Relaxed structures from a DFT study of interstitial N at the coincidence interface of tetragonal MoSi2(110) with Ru(0001)

They can include metastable forms and reference structures, such as a clean host or a free molecule. Learned potentials proposed many of the starting structures, and made any amorphous part.

A periodic cell (Mo42NRu76Si84), relaxed in r2SCAN with the first 40 atoms held:
203
Lattice="11.2827 3.9183 0 2.2264 11.755 0 -0.1415 0.4858 22.0889" pbc="T T T"
Ru 4.517 6.763 18.339
Ru 7.718 11.385 18.328
Ru 2.118 11.882 18.348
Ru 8.414 4.146 18.404
Ru 5.794 4.339 18.433
Ru 3.049 4.601 18.406
Ru 10.044 6.391 18.44
Ru 10.327 11.201 18.42
Ru 9.198 13.716 18.431
Ru 4.152 2.087 18.53
Ru 1.459 2.294 18.458
Ru 1.868 7.049 18.457
Ru 11.603 8.72 18.48
Ru 8.821 8.961 18.473
Ru 7.291 6.722 18.571
Ru 6.128 9.218 18.63
Ru 3.401 9.275 18.559
Ru 4.854 11.588 18.589
Ru 11.992 13.379 18.613
Si 0.218 2.161 20.59
Si 4.746 4.825 20.564
Si 9.343 4.796 20.554
Si 2.537 6.048 20.6
Si 4.74 10 20.601
Si 9.266 10.03 20.606
Si 9.257 12.56 20.561
Mo 2.497 3.477 20.746
Mo 4.809 7.426 20.72
Si 2.464 8.647 20.668
Si 7.117 8.63 20.689
Mo 2.495 11.251 20.725
Mo 6.958 11.342 20.727
Mo 11.532 11.267 20.733
Si 4.717 12.712 20.682
Si 4.84 2.19 20.785
Mo 7.038 3.479 20.784
Si 7.064 5.976 20.786
Mo 9.29 7.379 20.767
Si 11.446 14.008 20.783
Si 11.501 8.676 20.881
Si 3.795 6.252 0.833
Si 6.018 10.163 0.837
Si 3.751 11.455 0.845
Si 8.26 11.466 0.838
Si 1.523 2.324 0.868
Si 6.065 2.336 0.896
Si 3.78 3.629 0.858
Si 8.307 3.626 0.865
Mo 1.534 4.941 0.881
Mo 6.034 4.941 0.886
Mo 10.564 4.928 0.888
Si 8.309 6.242 0.88
Si 1.508 7.541 0.859
Si 6.034 7.549 0.86
Si 10.522 7.533 0.914
Mo 3.776 8.846 0.865
Mo 8.278 8.867 0.869
Si 10.545 10.164 0.854
Mo 6.004 12.778 0.874
Mo 10.533 12.753 0.877
Si 12.808 14.076 0.872
Si 0.389 1.653 3.127
Mo 2.654 2.973 3.136
Mo 7.175 2.969 3.139
Si 4.919 4.283 3.135
Si 9.443 4.28 3.13
Si 2.643 5.578 3.134
Si 7.151 5.574 3.126
Mo 4.904 6.887 3.132
Mo 9.417 6.89 3.139
Si 2.657 8.2 3.112
Si 7.165 8.204 3.112
Si 11.694 8.203 3.133
Si 4.885 9.494 3.114
Si 9.4 9.499 3.12
Mo 2.636 10.803 3.132
Mo 7.148 10.809 3.127
Mo 11.669 10.806 3.131
Si 4.896 12.119 3.128
Si 9.413 12.117 3.123
Si 7.126 13.414 3.13
Si 11.649 13.408 3.119
Si 1.537 2.319 5.4
Si 6.056 2.321 5.397
Si 3.766 3.612 5.403
Si 8.291 3.611 5.396
Mo 1.517 4.928 5.391
Mo 6.039 4.921 5.393
Mo 10.556 4.921 5.392
Si 3.784 6.234 5.383
Si 8.302 6.229 5.391
Si 1.507 7.531 5.373
Si 6.012 7.527 5.381
Si 10.536 7.523 5.394
Mo 3.768 8.841 5.384
Mo 8.283 8.838 5.37
Si 6.029 10.16 5.382
Si 10.558 10.157 5.378
Si 3.751 11.45 5.389
Si 8.258 11.452 5.381
Mo 6.012 12.765 5.388
Mo 10.531 12.76 5.385
Si 12.805 14.075 5.385
Mo 4.896 6.875 7.64
Mo 9.423 6.864 7.645
Si 7.177 8.192 7.603
Si 11.674 8.172 7.648
Si 4.898 9.494 7.646
Si 9.372 9.482 7.581
Mo 2.642 10.791 7.647
Mo 7.136 10.803 7.621
Mo 11.673 10.799 7.634
Si 9.399 12.096 7.643
Si 11.645 13.4 7.616
Si 0.404 1.648 7.68
Mo 2.646 2.97 7.654
Mo 7.175 2.962 7.663
Si 4.917 4.274 7.662
Si 9.447 4.269 7.68
Si 2.635 5.563 7.681
Si 7.161 5.564 7.667
Si 2.652 8.19 7.653
Si 4.89 12.117 7.672
Si 7.118 13.414 7.651
Si 6.068 7.542 9.745
Si 10.499 10.076 9.698
Mo 8.293 8.863 9.83
Mo 10.533 12.724 9.838
Si 12.723 14.036 9.831
Si 3.824 3.655 9.948
Mo 1.472 4.887 9.883
Mo 10.602 4.883 9.886
Mo 6.038 4.95 9.88
Si 10.448 7.537 9.919
Mo 3.797 8.83 9.86
Si 3.784 11.353 9.943
Mo 5.99 12.811 9.882
Si 8.341 13.983 9.856
Si 1.534 2.316 10.018
Si 8.296 6.189 10.019
Si 3.777 6.251 10.026
Si 1.631 7.457 10.011
Si 6.041 10.121 10.034
Si 8.114 11.423 9.995
Si 8.309 3.68 10.057
N 10.429 11.217 11.241
Ru 5.586 2.861 12.026
Ru 2.884 3.049 12.049
Ru 11.445 7.048 11.995
Ru 3.657 12.503 12.025
Ru 8.723 7.276 12.143
Ru 5.964 7.527 12.146
Ru 10.249 9.434 12.074
Ru 2.122 10.258 12.078
Ru 7.227 5.045 12.212
Ru 4.419 5.287 12.174
Ru 3.253 7.728 12.22
Ru 7.489 9.839 12.184
Ru 4.817 10.036 12.163
Ru 11.933 11.968 12.188
Ru 9.01 12.172 12.178
Ru 10.604 14.334 12.2
Ru 9.843 4.854 12.292
Ru 1.779 5.552 12.275
Ru 6.374 12.211 12.273
Ru 11.569 8.699 14.23
Ru 2.19 11.807 14.243
Ru 4.207 2.107 14.252
Ru 1.489 2.318 14.253
Ru 5.779 4.372 14.286
Ru 3.008 4.551 14.268
Ru 10.05 6.47 14.258
Ru 7.297 6.669 14.252
Ru 4.575 6.85 14.255
Ru 1.825 7.088 14.336
Ru 8.851 8.91 14.262
Ru 6.087 9.118 14.254
Ru 3.379 9.343 14.284
Ru 10.391 11.152 14.265
Ru 7.658 11.375 14.318
Ru 4.897 11.604 14.272
Ru 11.965 13.485 14.273
Ru 9.153 13.714 14.262
Ru 8.457 4.16 14.356
Ru 2.901 2.994 16.348
Ru 9.906 4.878 16.296
Ru 4.451 5.239 16.282
Ru 11.795 11.884 16.347
Ru 9.094 12.107 16.28
Ru 5.603 2.783 16.371
Ru 7.171 5.129 16.391
Ru 1.712 5.479 16.387
Ru 11.469 7.132 16.373
Ru 8.724 7.345 16.35
Ru 5.987 7.556 16.39
Ru 3.27 7.772 16.355
Ru 10.262 9.579 16.381
Ru 7.507 9.777 16.369
Ru 4.793 10.014 16.373
Ru 2.076 10.229 16.382
Ru 6.321 12.278 16.375
Ru 3.607 12.485 16.351
Ru 10.648 14.307 16.394

A periodic cell (Mo42NRu76Si84), relaxed in r2SCAN with the first 40 atoms held:
203
Lattice="11.2827 3.9183 0 2.2264 11.755 0 -0.1415 0.4858 22.0889" pbc="T T T"
Ru 4.517 6.763 18.339
Ru 7.718 11.385 18.328
Ru 2.118 11.882 18.348
Ru 8.414 4.146 18.404
Ru 5.794 4.339 18.433
Ru 3.049 4.601 18.406
Ru 10.044 6.391 18.44
Ru 10.327 11.201 18.42
Ru 9.198 13.716 18.431
Ru 4.152 2.087 18.53
Ru 1.459 2.294 18.458
Ru 1.868 7.049 18.457
Ru 11.603 8.72 18.48
Ru 8.821 8.961 18.473
Ru 7.291 6.722 18.571
Ru 6.128 9.218 18.63
Ru 3.401 9.275 18.559
Ru 4.854 11.588 18.589
Ru 11.992 13.379 18.613
Si 0.218 2.161 20.59
Si 4.746 4.825 20.564
Si 9.343 4.796 20.554
Si 2.537 6.048 20.6
Si 4.74 10 20.601
Si 9.266 10.03 20.606
Si 9.257 12.56 20.561
Mo 2.497 3.477 20.746
Mo 4.809 7.426 20.72
Si 2.464 8.647 20.668
Si 7.117 8.63 20.689
Mo 2.495 11.251 20.725
Mo 6.958 11.342 20.727
Mo 11.532 11.267 20.733
Si 4.717 12.712 20.682
Si 4.84 2.19 20.785
Mo 7.038 3.479 20.784
Si 7.064 5.976 20.786
Mo 9.29 7.379 20.767
Si 11.446 14.008 20.783
Si 11.501 8.676 20.881
Si 3.801 6.26 0.834
Si 6.025 10.17 0.839
Si 3.758 11.462 0.843
Si 8.267 11.472 0.838
Si 1.53 2.332 0.867
Si 6.071 2.343 0.895
Si 3.787 3.637 0.856
Si 8.314 3.634 0.862
Mo 1.541 4.948 0.879
Mo 6.04 4.949 0.885
Mo 10.571 4.936 0.885
Si 8.315 6.25 0.88
Si 1.513 7.548 0.858
Si 10.528 7.541 0.914
Si 6.041 7.558 0.86
Mo 3.783 8.854 0.864
Mo 8.284 8.875 0.869
Si 10.551 10.171 0.856
Mo 6.011 12.785 0.872
Mo 10.539 12.761 0.876
Si 12.815 14.083 0.87
Si 0.402 1.668 3.122
Mo 2.668 2.986 3.133
Mo 7.187 2.983 3.134
Si 4.931 4.298 3.134
Si 9.455 4.296 3.126
Si 2.655 5.592 3.132
Si 7.163 5.59 3.124
Mo 4.916 6.902 3.13
Mo 9.43 6.905 3.138
Si 2.669 8.214 3.113
Si 7.179 8.22 3.119
Si 11.706 8.217 3.133
Si 4.899 9.508 3.113
Si 9.413 9.513 3.121
Mo 2.649 10.818 3.127
Mo 7.16 10.823 3.128
Mo 11.68 10.819 3.13
Si 4.91 12.133 3.126
Si 9.424 12.13 3.123
Si 7.139 13.428 3.127
Si 11.661 13.422 3.112
Si 1.556 2.34 5.398
Si 6.07 2.345 5.391
Si 3.783 3.632 5.401
Si 8.308 3.636 5.382
Mo 1.536 4.945 5.386
Mo 6.054 4.946 5.387
Mo 10.573 4.945 5.383
Si 3.8 6.254 5.38
Si 8.32 6.255 5.391
Si 1.522 7.547 5.374
Si 6.03 7.549 5.383
Si 10.555 7.546 5.397
Mo 3.787 8.859 5.379
Mo 8.304 8.862 5.379
Si 6.052 10.18 5.392
Si 10.571 10.172 5.386
Si 3.774 11.472 5.378
Si 8.276 11.468 5.383
Mo 6.033 12.784 5.385
Mo 10.548 12.781 5.379
Si 12.824 14.095 5.374
Mo 7.194 3 7.638
Si 9.469 4.303 7.65
Mo 4.912 6.903 7.64
Mo 9.449 6.896 7.646
Si 2.671 8.208 7.631
Si 7.204 8.227 7.608
Si 9.422 9.515 7.643
Mo 2.681 10.825 7.616
Mo 7.17 10.834 7.644
Mo 11.69 10.817 7.63
Si 9.423 12.132 7.613
Si 11.665 13.424 7.601
Si 0.427 1.68 7.677
Mo 2.672 2.991 7.653
Si 4.937 4.298 7.659
Si 2.655 5.58 7.679
Si 7.179 5.6 7.658
Si 11.694 8.205 7.653
Si 4.923 9.517 7.656
Si 4.925 12.144 7.666
Si 7.148 13.441 7.652
Si 6.088 7.575 9.745
Si 12.821 14.102 9.745
Mo 8.299 8.88 9.842
Si 10.527 10.286 9.847
Mo 10.603 12.805 9.837
Si 8.39 13.991 9.837
Mo 1.507 4.887 9.883
Mo 10.613 4.902 9.867
Mo 6.052 4.991 9.872
Si 10.468 7.635 9.914
Mo 3.776 8.858 9.861
Si 3.84 11.397 9.922
Mo 6.043 12.834 9.884
Si 1.559 2.319 10.014
Si 3.839 3.678 9.961
Si 8.311 3.765 9.988
Si 8.315 6.243 10.012
Si 3.795 6.275 10.016
Si 1.609 7.419 9.976
Si 6.078 10.169 10.04
Si 8.235 11.445 10.065
N 11.854 13.449 11.337
Ru 5.541 2.855 11.98
Ru 11.425 7.026 11.968
Ru 3.613 12.492 12.037
Ru 2.861 3.044 12.06
Ru 5.942 7.53 12.146
Ru 10.245 9.522 12.057
Ru 2.207 10.275 12.118
Ru 7.207 5.066 12.209
Ru 4.404 5.274 12.164
Ru 8.712 7.28 12.158
Ru 3.249 7.703 12.216
Ru 7.514 9.849 12.187
Ru 4.822 10.022 12.165
Ru 11.763 11.72 12.174
Ru 9.091 12.085 12.237
Ru 10.431 14.408 12.197
Ru 9.836 4.878 12.284
Ru 1.755 5.537 12.277
Ru 6.38 12.2 12.275
Ru 4.192 2.099 14.245
Ru 1.476 2.316 14.25
Ru 11.562 8.689 14.243
Ru 2.173 11.804 14.241
Ru 8.446 4.154 14.343
Ru 5.765 4.362 14.283
Ru 2.997 4.549 14.266
Ru 10.046 6.472 14.26
Ru 7.286 6.671 14.253
Ru 4.563 6.842 14.257
Ru 1.821 7.081 14.337
Ru 8.828 8.901 14.279
Ru 6.083 9.116 14.252
Ru 3.369 9.332 14.273
Ru 10.369 11.113 14.252
Ru 7.643 11.369 14.343
Ru 4.891 11.595 14.273
Ru 11.924 13.446 14.285
Ru 9.113 13.698 14.273
Ru 2.892 2.99 16.346
Ru 9.898 4.873 16.302
Ru 4.447 5.235 16.281
Ru 11.776 11.862 16.347
Ru 9.093 12.096 16.301
Ru 3.596 12.48 16.347
Ru 5.588 2.784 16.374
Ru 7.165 5.123 16.386
Ru 1.707 5.48 16.374
Ru 11.464 7.125 16.377
Ru 8.72 7.335 16.358
Ru 5.98 7.552 16.389
Ru 3.269 7.771 16.368
Ru 10.256 9.575 16.381
Ru 7.499 9.771 16.368
Ru 4.783 10.009 16.369
Ru 2.068 10.225 16.378
Ru 6.306 12.279 16.385
Ru 10.628 14.306 16.375

A periodic cell (Mo42NRu76Si84), relaxed in r2SCAN with the first 40 atoms held:
203
Lattice="11.2827 3.9183 0 2.2264 11.755 0 -0.1415 0.4858 22.0889" pbc="T T T"
Ru 4.517 6.763 18.339
Ru 7.718 11.385 18.328
Ru 2.118 11.882 18.348
Ru 8.414 4.146 18.404
Ru 5.794 4.339 18.433
Ru 3.049 4.601 18.406
Ru 10.044 6.391 18.44
Ru 10.327 11.201 18.42
Ru 9.198 13.716 18.431
Ru 4.152 2.087 18.53
Ru 1.459 2.294 18.458
Ru 1.868 7.049 18.457
Ru 11.603 8.72 18.48
Ru 8.821 8.961 18.473
Ru 7.291 6.722 18.571
Ru 6.128 9.218 18.63
Ru 3.401 9.275 18.559
Ru 4.854 11.588 18.589
Ru 11.992 13.379 18.613
Si 0.218 2.161 20.59
Si 4.746 4.825 20.564
Si 9.343 4.796 20.554
Si 2.537 6.048 20.6
Si 4.74 10 20.601
Si 9.266 10.03 20.606
Si 9.257 12.56 20.561
Mo 2.497 3.477 20.746
Mo 4.809 7.426 20.72
Si 2.464 8.647 20.668
Si 7.117 8.63 20.689
Mo 2.495 11.251 20.725
Mo 6.958 11.342 20.727
Mo 11.532 11.267 20.733
Si 4.717 12.712 20.682
Si 4.84 2.19 20.785
Mo 7.038 3.479 20.784
Si 7.064 5.976 20.786
Mo 9.29 7.379 20.767
Si 11.446 14.008 20.783
Si 11.501 8.676 20.881
Si 3.802 6.258 0.833
Si 6.026 10.17 0.84
Si 3.759 11.461 0.845
Si 8.268 11.471 0.838
Si 1.532 2.33 0.868
Si 6.073 2.342 0.896
Si 3.789 3.635 0.857
Si 8.315 3.632 0.864
Mo 1.542 4.947 0.879
Mo 6.042 4.948 0.886
Mo 10.573 4.935 0.886
Si 8.317 6.248 0.88
Si 1.516 7.547 0.859
Si 10.53 7.539 0.914
Si 6.041 7.556 0.86
Mo 3.784 8.853 0.864
Mo 8.286 8.873 0.867
Si 10.554 10.17 0.856
Mo 6.012 12.784 0.873
Mo 10.541 12.759 0.877
Si 12.816 14.082 0.872
Si 0.405 1.665 3.125
Mo 2.67 2.984 3.135
Mo 7.19 2.982 3.136
Si 4.933 4.295 3.134
Si 9.458 4.293 3.128
Si 2.659 5.59 3.134
Si 7.165 5.588 3.125
Mo 4.918 6.9 3.13
Mo 9.433 6.903 3.138
Si 2.671 8.213 3.115
Si 7.181 8.217 3.112
Si 11.71 8.216 3.132
Si 4.899 9.506 3.116
Si 9.417 9.512 3.118
Mo 2.651 10.816 3.131
Mo 7.163 10.821 3.127
Mo 11.685 10.818 3.13
Si 4.912 12.131 3.128
Si 9.428 12.13 3.124
Si 7.142 13.426 3.13
Si 11.664 13.421 3.119
Si 1.56 2.337 5.402
Si 6.077 2.342 5.398
Si 3.787 3.63 5.404
Si 8.313 3.631 5.389
Mo 1.542 4.943 5.387
Mo 6.058 4.942 5.386
Mo 10.579 4.939 5.389
Si 8.325 6.249 5.387
Si 3.801 6.253 5.387
Si 1.527 7.548 5.383
Si 6.03 7.545 5.378
Si 10.564 7.543 5.387
Mo 3.788 8.861 5.385
Mo 8.309 8.86 5.37
Si 6.054 10.179 5.386
Si 10.582 10.177 5.38
Si 3.773 11.467 5.388
Si 8.284 11.472 5.38
Mo 6.035 12.782 5.388
Mo 10.553 12.78 5.382
Si 12.826 14.091 5.388
Mo 7.197 3 7.645
Si 7.178 5.588 7.643
Mo 4.911 6.896 7.635
Mo 9.456 6.892 7.636
Si 7.211 8.222 7.587
Si 4.922 9.511 7.641
Si 9.442 9.521 7.578
Mo 7.175 10.826 7.627
Mo 11.698 10.812 7.637
Si 7.152 13.438 7.649
Si 11.667 13.416 7.623
Si 0.43 1.672 7.677
Mo 2.674 2.989 7.659
Si 4.94 4.296 7.668
Si 9.471 4.285 7.671
Si 2.655 5.584 7.689
Si 2.669 8.208 7.671
Si 11.705 8.201 7.656
Mo 2.672 10.811 7.651
Si 4.924 12.141 7.673
Si 9.428 12.134 7.653
Si 6.101 7.571 9.728
Mo 8.301 8.851 9.803
Si 10.54 10.26 9.831
Mo 10.556 12.764 9.832
Si 8.379 13.989 9.839
Si 12.754 14.057 9.821
Mo 1.501 4.903 9.893
Mo 10.626 4.898 9.879
Mo 6.064 4.998 9.881
Si 8.356 6.151 9.919
Si 10.485 7.609 9.912
Mo 3.834 8.848 9.876
Si 3.81 11.383 9.939
Mo 6.046 12.84 9.887
Si 1.564 2.324 10.019
Si 3.843 3.689 9.96
Si 3.776 6.283 10.021
Si 6.059 10.241 9.965
Si 8.273 11.441 10.03
Si 8.333 3.669 10.052
Si 1.566 7.505 10.076
N 7.351 8.24 11.484
Ru 5.55 2.872 11.987
Ru 11.46 7.038 11.992
Ru 3.622 12.477 12.045
Ru 2.88 3.034 12.058
Ru 8.86 7.197 12.082
Ru 5.729 7.428 12.122
Ru 10.299 9.554 12.069
Ru 7.536 10.035 12.141
Ru 2.118 10.223 12.09
Ru 7.214 5.008 12.21
Ru 4.39 5.235 12.184
Ru 3.184 7.734 12.241
Ru 4.781 10.042 12.162
Ru 11.742 11.897 12.191
Ru 9.145 12.123 12.223
Ru 10.585 14.303 12.188
Ru 9.857 4.82 12.297
Ru 1.725 5.551 12.295
Ru 6.338 12.244 12.3
Ru 7.283 6.66 14.24
Ru 11.557 8.69 14.246
Ru 6.079 9.114 14.238
Ru 10.373 11.126 14.241
Ru 4.194 2.111 14.26
Ru 1.48 2.308 14.256
Ru 8.451 4.146 14.347
Ru 5.773 4.365 14.278
Ru 2.985 4.545 14.276
Ru 10.047 6.46 14.252
Ru 4.515 6.823 14.286
Ru 8.821 8.904 14.263
Ru 3.369 9.336 14.28
Ru 7.642 11.392 14.334
Ru 4.885 11.599 14.287
Ru 2.181 11.789 14.252
Ru 11.946 13.458 14.255
Ru 9.139 13.709 14.253
Ru 1.801 7.084 14.354
Ru 9.897 4.87 16.298
Ru 4.446 5.218 16.295
Ru 8.717 7.337 16.344
Ru 9.098 12.102 16.286
Ru 5.598 2.784 16.374
Ru 2.889 2.99 16.351
Ru 7.166 5.127 16.382
Ru 1.701 5.479 16.383
Ru 11.463 7.122 16.379
Ru 5.978 7.548 16.372
Ru 3.255 7.78 16.37
Ru 10.246 9.576 16.369
Ru 7.5 9.774 16.356
Ru 4.792 10.007 16.366
Ru 2.066 10.221 16.381
Ru 11.769 11.877 16.351
Ru 6.308 12.283 16.392
Ru 3.599 12.479 16.356
Ru 10.639 14.298 16.375

A periodic cell (Mo42NRu76Si84), relaxed in r2SCAN with the first 40 atoms held:
203
Lattice="11.2827 3.9183 0 2.2264 11.755 0 -0.1415 0.4858 22.0889" pbc="T T T"
Ru 4.517 6.763 18.339
Ru 7.718 11.385 18.328
Ru 2.118 11.882 18.348
Ru 8.414 4.146 18.404
Ru 5.794 4.339 18.433
Ru 3.049 4.601 18.406
Ru 10.044 6.391 18.44
Ru 10.327 11.201 18.42
Ru 9.198 13.716 18.431
Ru 4.152 2.087 18.53
Ru 1.459 2.294 18.458
Ru 1.868 7.049 18.457
Ru 11.603 8.72 18.48
Ru 8.821 8.961 18.473
Ru 7.291 6.722 18.571
Ru 6.128 9.218 18.63
Ru 3.401 9.275 18.559
Ru 4.854 11.588 18.589
Ru 11.992 13.379 18.613
Si 0.218 2.161 20.59
Si 4.746 4.825 20.564
Si 9.343 4.796 20.554
Si 2.537 6.048 20.6
Si 4.74 10 20.601
Si 9.266 10.03 20.606
Si 9.257 12.56 20.561
Mo 2.497 3.477 20.746
Mo 4.809 7.426 20.72
Si 2.464 8.647 20.668
Si 7.117 8.63 20.689
Mo 2.495 11.251 20.725
Mo 6.958 11.342 20.727
Mo 11.532 11.267 20.733
Si 4.717 12.712 20.682
Si 4.84 2.19 20.785
Mo 7.038 3.479 20.784
Si 7.064 5.976 20.786
Mo 9.29 7.379 20.767
Si 11.446 14.008 20.783
Si 11.501 8.676 20.881
Si 3.796 6.246 0.832
Si 6.021 10.155 0.839
Si 3.753 11.446 0.847
Si 8.261 11.457 0.841
Si 1.524 2.316 0.866
Si 6.067 2.327 0.896
Si 3.782 3.621 0.857
Si 8.309 3.618 0.865
Mo 1.536 4.934 0.881
Mo 6.035 4.934 0.885
Mo 10.566 4.92 0.887
Si 8.311 6.235 0.88
Si 1.509 7.533 0.861
Si 6.036 7.543 0.862
Si 10.524 7.525 0.914
Mo 3.777 8.838 0.867
Mo 8.279 8.86 0.871
Si 10.547 10.156 0.856
Mo 10.534 12.745 0.878
Mo 6.005 12.769 0.874
Si 12.81 14.067 0.873
Si 0.393 1.637 3.126
Mo 2.657 2.956 3.133
Mo 7.178 2.955 3.137
Si 4.921 4.268 3.128
Si 9.447 4.265 3.128
Si 2.645 5.564 3.134
Si 7.155 5.562 3.122
Mo 4.906 6.873 3.132
Mo 9.421 6.876 3.139
Si 2.66 8.186 3.118
Si 7.17 8.192 3.119
Si 11.695 8.188 3.131
Si 4.888 9.479 3.121
Si 9.404 9.485 3.125
Mo 2.64 10.788 3.135
Mo 7.151 10.794 3.132
Mo 11.672 10.791 3.134
Si 4.899 12.102 3.129
Si 9.416 12.102 3.127
Si 7.129 13.397 3.131
Si 11.652 13.393 3.122
Si 1.539 2.294 5.398
Si 6.061 2.299 5.394
Si 3.766 3.587 5.389
Si 8.299 3.591 5.387
Mo 1.522 4.903 5.385
Mo 6.039 4.906 5.381
Mo 10.563 4.9 5.39
Si 3.785 6.215 5.381
Si 8.31 6.21 5.385
Si 1.507 7.509 5.385
Si 6.015 7.507 5.38
Si 10.542 7.504 5.395
Mo 3.774 8.817 5.394
Mo 8.289 8.818 5.383
Si 6.036 10.139 5.398
Si 10.557 10.135 5.393
Si 3.757 11.426 5.395
Si 8.265 11.428 5.392
Mo 6.016 12.741 5.389
Mo 10.535 12.74 5.384
Si 12.811 14.051 5.392
Mo 2.648 2.938 7.65
Mo 7.187 2.936 7.633
Si 4.909 4.225 7.616
Si 7.173 5.53 7.631
Mo 9.434 6.835 7.644
Si 7.191 8.169 7.604
Si 9.397 9.464 7.64
Mo 7.146 10.773 7.643
Mo 11.673 10.766 7.634
Si 7.127 13.377 7.649
Si 11.648 13.368 7.627
Si 0.411 1.622 7.682
Si 9.459 4.234 7.676
Si 2.621 5.526 7.658
Mo 4.893 6.836 7.66
Si 2.648 8.164 7.668
Si 11.674 8.154 7.652
Si 4.91 9.458 7.667
Mo 2.656 10.762 7.659
Si 4.903 12.084 7.683
Si 9.403 12.078 7.66
Si 6.102 7.472 9.746
Mo 6.04 4.842 9.799
Mo 8.273 8.793 9.849
Si 10.502 10.204 9.817
Mo 10.533 12.712 9.836
Si 8.347 13.922 9.834
Si 12.736 13.998 9.839
Si 3.819 3.6 9.93
Mo 1.464 4.867 9.884
Mo 10.62 4.853 9.887
Si 3.629 6.249 9.899
Si 10.461 7.577 9.906
Mo 3.802 8.789 9.89
Mo 6.013 12.777 9.894
Si 1.544 2.297 10.02
Si 8.311 3.608 10.03
Si 8.378 6.149 9.987
Si 6.07 10.123 10.042
Si 3.793 11.327 9.957
Si 1.509 7.477 10.073
Si 8.23 11.385 10.078
N 5.936 6.056 11.388
Ru 5.584 2.81 12.015
Ru 4.268 5.231 11.999
Ru 11.427 7.048 11.979
Ru 3.625 12.513 12.034
Ru 2.878 3.013 12.076
Ru 5.944 7.821 12.137
Ru 10.258 9.548 12.067
Ru 2.126 10.259 12.093
Ru 7.348 4.968 12.166
Ru 8.753 7.32 12.157
Ru 3.204 7.76 12.234
Ru 7.526 9.894 12.193
Ru 4.791 10.1 12.183
Ru 11.776 11.908 12.204
Ru 9.142 12.126 12.216
Ru 10.604 14.279 12.2
Ru 9.875 4.884 12.304
Ru 1.705 5.586 12.284
Ru 6.39 12.245 12.299
Ru 3.013 4.576 14.229
Ru 7.29 6.685 14.243
Ru 4.575 6.857 14.235
Ru 11.56 8.705 14.24
Ru 10.384 11.143 14.242
Ru 4.208 2.123 14.258
Ru 1.478 2.327 14.255
Ru 8.464 4.158 14.346
Ru 5.773 4.394 14.261
Ru 10.055 6.483 14.268
Ru 8.837 8.921 14.273
Ru 6.096 9.185 14.29
Ru 3.374 9.35 14.279
Ru 7.658 11.398 14.347
Ru 4.897 11.633 14.29
Ru 2.188 11.815 14.254
Ru 11.964 13.47 14.261
Ru 9.146 13.715 14.253
Ru 1.822 7.095 14.351
Ru 2.896 3.01 16.349
Ru 9.902 4.879 16.302
Ru 4.446 5.247 16.265
Ru 8.72 7.348 16.347
Ru 3.277 7.775 16.35
Ru 9.107 12.112 16.286
Ru 5.603 2.805 16.358
Ru 7.165 5.132 16.38
Ru 1.713 5.482 16.377
Ru 11.466 7.136 16.379
Ru 5.982 7.565 16.375
Ru 10.259 9.59 16.379
Ru 7.519 9.784 16.378
Ru 4.782 10.031 16.387
Ru 2.072 10.231 16.384
Ru 11.78 11.884 16.351
Ru 6.319 12.296 16.39
Ru 3.603 12.495 16.358
Ru 10.647 14.305 16.379
